Relaxed structures from a DFT study of the step O-H* + SiMe3(NMe2) → O-SiMe3* + HNMe2 on hydroxylated bixbyite In2O3(111), with 3.4 bridging OH per nm²

They can include metastable forms, forms that only their symmetry keeps from distorting, and reference structures, such as a clean host or a free molecule. Many lattices were held, and may come from another functional. Learned potentials proposed many of the starting structures, and made any amorphous part.

A slab (3 C, 20 H, 48 In, 78 O and 1 Si atoms), relaxed in r2SCAN+rVV10 with the first 49 atoms held:
150
Lattice="14.3236 0 0 -7.1618 12.4046 0 0 0 23" pbc="T T F"
H 4.276 0.312 4.751
H 11.913 3.546 4.75
H 5.291 8.563 4.75
H 0.086 6.326 5.007
H -1.729 9.163 5.006
H 1.632 9.319 5.007
O 4.125 0.157 5.688
O 12.12 3.493 5.687
O 5.232 8.755 5.69
O -0.043 6.332 5.961
O 1.694 9.202 5.96
O -1.659 9.272 5.96
O 3.449 5.996 6.371
O -3.697 6.417 6.371
O 0.241 12.394 6.371
O 10.528 0.131 6.609
O 8.838 3.029 6.562
O 2.008 3.218 6.608
O 5.363 3.233 6.562
O 7.277 6.14 6.562
O 8.942 9.053 6.609
In -1.904 5.331 6.919
In 3.492 8.091 6.92
In -1.595 11.385 6.919
In 7.031 1.986 7.015
In 9.084 5.096 7.014
In 5.364 5.319 7.014
In 3.666 1.933 7.078
In 10.812 2.209 7.078
In -0.003 8.269 7.139
In 7 8.26 7.078
In 1.7 5.216 7.275
In -3.497 8.32 7.275
In 1.79 11.269 7.275
In 0.347 2.245 7.423
In -5.394 10.978 7.423
In 5.04 11.583 7.422
O 1.87 0.644 7.567
O 12.826 1.298 7.566
O 6.782 10.46 7.568
O 5.279 0.783 7.946
O 11.002 4.181 7.946
O -0.257 4.351 7.883
O 5.197 7.437 7.945
O 3.517 10.007 7.884
O -3.268 10.448 7.883
O -1.653 7.294 8.055
O 1.667 7.327 8.055
O -0.021 10.185 8.056
O 7.316 2.247 9.085
O 5.446 4.941 9.085
O 8.717 5.216 9.086
O 10.55 1.843 9.282
O 3.478 2.344 9.284
O 7.448 8.216 9.284
O 1.941 4.878 9.448
O -3.909 8.281 9.449
O 1.96 11.646 9.45
O 0.288 2.017 9.608
O -5.562 11.144 9.609
O 5.265 11.644 9.608
In 2.054 0.877 9.938
In 12.533 1.343 9.933
In 6.889 10.182 9.936
In 5.413 1.285 9.961
In 10.501 4.055 9.963
In 5.559 7.067 9.962
In 0 4.135 10.076
In 7.161 4.135 10.132
In -3.582 10.334 10.075
In 3.574 10.334 10.074
In 8.762 1.201 10.229
In 3.818 4.214 10.234
In 1.783 6.922 10.214
In 8.9 6.99 10.234
In -2.059 7.391 10.217
In 0.265 10.486 10.216
O -0.295 6.249 10.54
O 1.889 9.022 10.534
O -1.607 9.529 10.538
O -1.936 3.388 10.714
O 5.192 9.033 10.715
O -3.264 12.385 10.719
O 6.872 0.049 10.896
O 10.841 5.932 10.905
O 3.762 6.423 10.903
O 5.599 3.038 11.147
O 8.891 3.335 11.149
O 6.989 6.034 11.149
O 12.645 0.94 12.08
O 1.648 0.98 12.089
O 7.18 10.482 12.089
O 9.131 0.851 12.238
O 3.324 4.066 12.241
O 9.02 7.488 12.242
O 0.264 3.939 12.262
O -3.885 10.203 12.263
O 3.609 10.656 12.261
O 1.488 6.973 12.575
O -1.863 7.623 12.584
O 0.366 10.207 12.569
In -0.349 6.026 12.733
In 2.103 9.079 12.722
In -1.772 9.688 12.728
In -1.698 3.052 12.884
In 5.361 9.405 12.886
In -3.674 12.343 12.891
In 14.318 0 12.991
In 7.324 0.01 13.087
In 3.495 6.048 13.108
In 10.652 6.349 13.111
In 10.835 0.17 13.234
In 1.888 2.929 13.25
In 8.966 2.953 13.231
In 5.234 3.16 13.229
In 7.278 6.287 13.23
In 8.749 9.301 13.249
O -2.007 5.054 13.567
O 3.781 8.138 13.566
O -1.782 11.608 13.574
O 7.052 2.118 13.673
O 8.958 5.05 13.682
O 5.466 5.232 13.68
O 3.674 1.833 13.835
O 10.894 2.26 13.83
O 6.909 8.301 13.836
O 0.023 1.939 14.19
O -5.5 11.409 14.19
O 5.455 11.47 14.185
O 2.164 4.784 14.485
O -4.104 8.136 14.486
O 1.918 11.922 14.494
H -0.121 1.947 15.143
H 5.492 11.389 15.145
H -5.426 11.523 15.145
H 0.417 9.309 15.282
H 2.358 4.747 15.426
H -4.244 7.981 15.426
H 2.149 8.902 15.463
C 1.314 9.475 15.891
Si 1.718 11.307 15.998
H -0.611 12.092 16.252
H 4.055 10.755 16.616
H 10.9 0.095 16.824
C 0.312 12.201 16.835
H 7.682 0.868 16.911
H 1.117 9.041 16.877
C 3.32 11.495 16.954
H 0.117 11.818 17.841
H 3.178 11.333 18.027

A slab (3 C, 20 H, 48 In, 78 O and 1 Si atoms), relaxed in rev-vdW-DF2 with the first 49 atoms held:
150
Lattice="14.3236 0 0 -7.1618 12.4046 0 0 0 23" pbc="T T F"
H 4.276 0.312 4.751
H 11.913 3.546 4.75
H 5.291 8.563 4.75
H 0.086 6.326 5.007
H -1.729 9.163 5.006
H 1.632 9.319 5.007
O 4.125 0.157 5.688
O 12.12 3.493 5.687
O 5.232 8.755 5.69
O -0.043 6.332 5.961
O 1.694 9.202 5.96
O -1.659 9.272 5.96
O 3.449 5.996 6.371
O -3.697 6.417 6.371
O 0.241 12.394 6.371
O 10.528 0.131 6.609
O 8.838 3.029 6.562
O 2.008 3.218 6.608
O 5.363 3.233 6.562
O 7.277 6.14 6.562
O 8.942 9.053 6.609
In -1.904 5.331 6.919
In 3.492 8.091 6.92
In -1.595 11.385 6.919
In 7.031 1.986 7.015
In 9.084 5.096 7.014
In 5.364 5.319 7.014
In 3.666 1.933 7.078
In 10.812 2.209 7.078
In -0.003 8.269 7.139
In 7 8.26 7.078
In 1.7 5.216 7.275
In -3.497 8.32 7.275
In 1.79 11.269 7.275
In 0.347 2.245 7.423
In -5.394 10.978 7.423
In 5.04 11.583 7.422
O 1.87 0.644 7.567
O 12.826 1.298 7.566
O 6.782 10.46 7.568
O 5.279 0.783 7.946
O 11.002 4.181 7.946
O -0.257 4.351 7.883
O 5.197 7.437 7.945
O 3.517 10.007 7.884
O -3.268 10.448 7.883
O -1.653 7.294 8.055
O 1.667 7.327 8.055
O -0.021 10.185 8.056
O 7.317 2.242 9.11
O 5.442 4.942 9.11
O 8.719 5.218 9.111
O 10.55 1.847 9.309
O 3.481 2.341 9.311
O 7.447 8.213 9.311
O 1.942 4.877 9.472
O -3.91 8.28 9.474
O 1.961 11.646 9.474
O 0.283 2.017 9.632
O -5.559 11.149 9.633
O 5.271 11.641 9.631
In 2.052 0.879 9.99
In 5.418 1.282 9.983
In 12.532 1.339 9.984
In 10.5 4.056 9.985
In 5.558 7.065 9.983
In 6.896 10.182 9.987
In -0.002 4.138 10.113
In -3.58 10.334 10.113
In 3.577 10.335 10.111
In 7.161 4.134 10.174
In 1.791 6.928 10.241
In -2.057 7.381 10.244
In 0.258 10.486 10.24
In 8.768 1.199 10.288
In 3.815 4.211 10.292
In 8.9 6.992 10.294
O -0.288 6.253 10.596
O 1.887 9.026 10.585
O -1.607 9.52 10.592
O -1.94 3.391 10.769
O 5.192 9.029 10.771
O -3.258 12.385 10.776
O 6.875 0.051 10.952
O 10.838 5.929 10.963
O 3.766 6.421 10.96
O 5.599 3.033 11.208
O 8.895 3.332 11.21
O 6.986 6.035 11.21
O 12.636 0.936 12.154
O 1.653 0.985 12.163
O 7.187 10.475 12.162
O 9.134 0.852 12.319
O 0.262 3.934 12.325
O 3.329 4.065 12.322
O 9.018 7.483 12.323
O -3.885 10.204 12.329
O 3.617 10.659 12.324
O 1.501 6.978 12.64
O 0.358 10.21 12.634
O -1.866 7.608 12.651
In -0.335 6.027 12.82
In 2.1 9.091 12.799
In -1.774 9.673 12.812
In -1.71 3.049 12.963
In 5.368 9.398 12.965
In -3.665 12.348 12.974
In 14.318 -0.001 13.083
In 7.324 0.003 13.167
In 3.495 6.056 13.194
In 10.658 6.344 13.198
In 8.967 2.954 13.315
In 5.237 3.158 13.311
In 7.275 6.284 13.312
In 10.828 0.158 13.352
In 1.884 2.934 13.353
In 8.76 9.298 13.357
O -1.996 5.05 13.681
O 3.775 8.15 13.683
O -1.782 11.596 13.69
O 7.052 2.112 13.785
O 8.961 5.05 13.798
O 5.463 5.233 13.796
O 3.673 1.834 13.964
O 10.892 2.254 13.962
O 6.912 8.301 13.963
O 0.016 1.942 14.294
O -5.492 11.411 14.296
O 5.455 11.459 14.292
O 2.131 4.806 14.587
O -4.074 8.146 14.596
O 1.91 11.888 14.605
H -0.129 1.95 15.258
H 5.499 11.37 15.262
H -5.42 11.527 15.261
H 2.384 4.736 15.525
H -4.277 7.953 15.528
H 0.363 9.287 15.491
H 2.108 8.878 15.654
C 1.277 9.469 16.085
Si 1.69 11.31 16.142
H -0.658 12.099 16.369
H 4.049 10.794 16.78
C 0.272 12.236 16.948
H 10.853 0.138 17.011
H 7.639 0.914 16.991
H 1.091 9.064 17.095
C 3.289 11.521 17.12
H 0.086 11.878 17.975
H 3.131 11.336 18.196

A slab (3 C, 20 H, 48 In, 78 O and 1 Si atoms), relaxed in PBEsol with the first 49 atoms held:
150
Lattice="14.3236 0 0 -7.1618 12.4046 0 0 0 23" pbc="T T F"
H 4.276 0.312 4.751
H 11.913 3.546 4.75
H 5.291 8.563 4.75
H 0.086 6.326 5.007
H -1.729 9.163 5.006
H 1.632 9.319 5.007
O 4.125 0.157 5.688
O 12.12 3.493 5.687
O 5.232 8.755 5.69
O -0.043 6.332 5.961
O 1.694 9.202 5.96
O -1.659 9.272 5.96
O 3.449 5.996 6.371
O -3.697 6.417 6.371
O 0.241 12.394 6.371
O 10.528 0.131 6.609
O 8.838 3.029 6.562
O 2.008 3.218 6.608
O 5.363 3.233 6.562
O 7.277 6.14 6.562
O 8.942 9.053 6.609
In -1.904 5.331 6.919
In 3.492 8.091 6.92
In -1.595 11.385 6.919
In 7.031 1.986 7.015
In 9.084 5.096 7.014
In 5.364 5.319 7.014
In 3.666 1.933 7.078
In 10.812 2.209 7.078
In -0.003 8.269 7.139
In 7 8.26 7.078
In 1.7 5.216 7.275
In -3.497 8.32 7.275
In 1.79 11.269 7.275
In 0.347 2.245 7.423
In -5.394 10.978 7.423
In 5.04 11.583 7.422
O 1.87 0.644 7.567
O 12.826 1.298 7.566
O 6.782 10.46 7.568
O 5.279 0.783 7.946
O 11.002 4.181 7.946
O -0.257 4.351 7.883
O 5.197 7.437 7.945
O 3.517 10.007 7.884
O -3.268 10.448 7.883
O -1.653 7.294 8.055
O 1.667 7.327 8.055
O -0.021 10.185 8.056
O 7.314 2.239 9.092
O 5.444 4.947 9.091
O 8.722 5.211 9.092
O 10.55 1.847 9.289
O 3.483 2.338 9.287
O 7.443 8.213 9.288
O 1.938 4.88 9.453
O -3.908 8.282 9.455
O 1.961 11.644 9.457
O 0.287 2.019 9.608
O -5.56 11.144 9.61
O 5.266 11.643 9.608
In 2.055 0.877 9.942
In 12.532 1.343 9.939
In 6.889 10.18 9.943
In 5.419 1.278 9.967
In 10.5 4.054 9.967
In 5.557 7.065 9.966
In -0.001 4.137 10.082
In 7.16 4.132 10.134
In -3.583 10.333 10.083
In 3.576 10.336 10.084
In 8.762 1.201 10.248
In 3.818 4.211 10.24
In 1.784 6.923 10.222
In 8.898 6.987 10.243
In -2.062 7.392 10.224
In 0.267 10.489 10.224
O -0.295 6.252 10.549
O 1.887 9.024 10.55
O -1.604 9.53 10.551
O -1.934 3.389 10.721
O 5.191 9.034 10.724
O -3.264 12.381 10.727
O 6.879 0.048 10.916
O 10.835 5.934 10.914
O 3.761 6.418 10.913
O 5.598 3.037 11.149
O 8.889 3.328 11.154
O 6.99 6.031 11.152
O 12.64 0.944 12.093
O 1.653 0.982 12.1
O 7.178 10.475 12.104
O 9.126 0.856 12.266
O 0.261 3.944 12.277
O 3.338 4.063 12.254
O 9.01 7.477 12.257
O -3.881 10.203 12.28
O 3.611 10.652 12.281
O 1.493 6.967 12.588
O -1.871 7.623 12.595
O 0.37 10.21 12.601
In -0.354 6.031 12.738
In 2.106 9.074 12.736
In -1.767 9.692 12.738
In -1.701 3.056 12.897
In 5.362 9.4 12.9
In -3.674 12.344 12.902
In 14.318 0.001 13.001
In 7.327 0.008 13.123
In 3.5 6.046 13.123
In 10.649 6.347 13.125
In 8.961 2.954 13.242
In 5.236 3.16 13.234
In 7.279 6.28 13.238
In 10.834 0.173 13.263
In 1.893 2.932 13.266
In 8.75 9.293 13.269
O -2.005 5.06 13.591
O 3.778 8.137 13.597
O -1.783 11.604 13.602
O 7.049 2.121 13.703
O 8.957 5.048 13.712
O 5.469 5.23 13.71
O 3.677 1.833 13.861
O 10.893 2.268 13.856
O 6.908 8.294 13.864
O 0.028 1.944 14.194
O -5.499 11.405 14.195
O 5.451 11.474 14.194
O 2.177 4.783 14.503
O -4.109 8.126 14.507
O 1.924 11.957 14.543
H -0.11 1.952 15.159
H 5.477 11.408 15.167
H -5.428 11.517 15.16
H 2.467 4.695 15.427
H -4.335 7.917 15.43
H 0.561 9.292 15.469
H 2.335 8.99 15.562
C 1.484 9.521 16.034
Si 1.778 11.377 16.084
H -0.597 12.055 16.349
H 4.159 10.976 16.726
H 10.904 0.322 16.842
C 0.334 12.221 16.922
H 7.655 0.907 16.982
H 1.36 9.09 17.044
C 3.378 11.7 17.023
H 0.174 11.837 17.944
H 3.237 11.583 18.112
